Relaxed structures: Ti2NbIn

Films of Ti2NbIn with (001) faces were cut to different thicknesses. Each has the bulk's composition, and bare surfaces. Indices refer to the conventional cell of the ordered crystal (Cmcm). The in-plane lattice was held at the bulk's, and all atoms relaxed.

Ti2NbIn (Cmcm), relaxed in PBEsol:
{"group": "Cmcm", "cell": {"a": 6.198, "b": 9.618, "c": 4.716}, "sites": [["In", "4c", 0, 0.3446, 0.75], ["Nb", "4c", 0, 0.132, 0.25], ["Ti", "8g", 0.2493, 0.1004, 0.75]]}

The (001) surface of Ti2NbIn (Cmcm), 4.7 Å film, relaxed in r2SCAN (doubtful: the cells may differ in a second way, such as a distortion that only some of them made, so their differences needn't come from the stated change):
8
Lattice="5.7792 -0.0049 0 -2.3895 5.2621 0 0 0 15.3568" pbc="T T F"
In 2.422 2.16 6.099
Nb -1.71 4.824 6.581
Ti -0.445 2.118 6.729
Ti 1.277 4.788 6.729
Ti 2.113 0.469 8.628
Ti 3.834 3.139 8.628
Nb 5.1 0.433 8.776
In 0.968 3.097 9.257

The (001) surface of Ti2NbIn (Cmcm), 4.7 Å film, relaxed in PBEsol (doubtful: the cells may differ in a second way, such as a distortion that only some of them made, so their differences needn't come from the stated change):
8
Lattice="5.7212 -0.0008 0 -2.3618 5.2109 0 0 0 15.3568" pbc="T T F"
In 2.411 2.134 6.106
Nb -1.68 4.771 6.568
Ti -0.423 2.086 6.753
Ti 1.285 4.734 6.753
Ti 2.074 0.476 8.604
Ti 3.782 3.124 8.604
Nb 5.039 0.439 8.789
In 0.948 3.077 9.251

The (001) surface of Ti2NbIn (Cmcm), 7.1 Å film, relaxed in r2SCAN:
12
Lattice="5.7792 -0.0049 0 -2.3895 5.2621 0 0 0 17.7136" pbc="T T F"
In 2.898 1.853 6.368
Ti -0.001 1.789 6.522
Ti 1.76 4.52 6.522
Nb -1.374 4.607 6.604
Ti 1.707 0.705 8.857
Nb 4.735 0.668 8.857
In 0.498 3.4 8.857
Ti 3.452 3.412 8.857
Nb -1.374 4.607 11.109
Ti -0.001 1.789 11.192
Ti 1.76 4.52 11.192
In 2.898 1.853 11.345

The (001) surface of Ti2NbIn (Cmcm), 7.1 Å film, relaxed in PBEsol:
12
Lattice="5.7212 -0.0008 0 -2.3618 5.2109 0 0 0 17.7136" pbc="T T F"
In 2.863 1.842 6.372
Ti -0.009 1.775 6.546
Ti 1.739 4.486 6.546
Nb -1.362 4.566 6.651
Ti 1.705 0.694 8.857
Nb 4.696 0.66 8.857
In 0.519 3.354 8.857
Ti 3.431 3.371 8.857
Nb -1.362 4.566 11.062
Ti -0.009 1.775 11.167
Ti 1.739 4.486 11.167
In 2.863 1.842 11.342

The (001) surface of Ti2NbIn (Cmcm), 9.4 Å film, relaxed in r2SCAN:
16
Lattice="5.7792 -0.0049 0 -2.3895 5.2621 0 0 0 20.0704" pbc="T T F"
In 2.878 1.865 6.301
Ti -0.029 1.836 6.554
Ti 1.706 4.526 6.554
Nb -1.344 4.588 6.61
Nb 4.704 0.688 8.83
Ti 1.675 0.755 8.796
Ti 3.393 3.42 8.796
In 0.448 3.433 8.902
In 2.942 1.825 11.169
Nb -1.314 4.569 11.24
Ti -0.004 1.837 11.274
Ti 1.715 4.502 11.274
Ti 1.684 0.731 13.517
Nb 4.734 0.669 13.46
Ti 3.419 3.421 13.517
In 0.511 3.392 13.769

The (001) surface of Ti2NbIn (Cmcm), 9.4 Å film, relaxed in PBEsol:
16
Lattice="5.7212 -0.0008 0 -2.3618 5.2109 0 0 0 20.0704" pbc="T T F"
In 2.826 1.866 6.305
Ti -0.054 1.835 6.596
Ti 1.666 4.502 6.596
Nb -1.359 4.565 6.652
Ti 1.667 0.742 8.801
Ti 3.371 3.385 8.801
Nb 4.661 0.683 8.854
In 0.461 3.391 8.922
In 2.899 1.819 11.148
Nb -1.302 4.528 11.216
Ti -0.012 1.825 11.269
Ti 1.692 4.468 11.269
Nb 4.719 0.645 13.418
Ti 1.694 0.708 13.474
Ti 3.414 3.375 13.474
In 0.533 3.344 13.765
